Relaxed crystal structures

Zn2Al2S5 (C2), relaxed in HSE06:
{"group": "C2", "cell": {"a": 11.699, "b": 5.35, "c": 8.28, "beta": 133.11}, "sites": [["Zn", "4c", 0.3941, 0, 0.1859], ["Al", "4c", 0.7976, -0.0256, 0.4], ["S", "2b", 0, 0.2235, 0.5], ["S", "4c", 0.198, 0.2432, 0.1068], ["S", "4c", 0.8908, 0.7385, 0.6944]]}

ZnIn3AsSe4 (P1), relaxed in HSE06:
{"group": "P1", "cell": {"a": 5.888, "b": 7.182, "c": 7.215, "alpha": 80.27, "beta": 65.93, "gamma": 65.99}, "sites": [["Zn", "1a", 0, 0, 0], ["In", "1a", 0.4119, 0.3889, 0.8095], ["In", "1a", 0.6245, 0.5971, 0.1957], ["In", "1a", 0.8181, 0.7953, 0.601], ["As", "1a", 0.4397, 0.7109, 0.9053], ["Se", "1a", 0.0665, 0.2748, 0.1174], ["Se", "1a", 0.2688, 0.4724, 0.493], ["Se", "1a", 0.6537, 0.9147, 0.2993], ["Se", "1a", 0.8877, 0.0999, 0.6916]]}
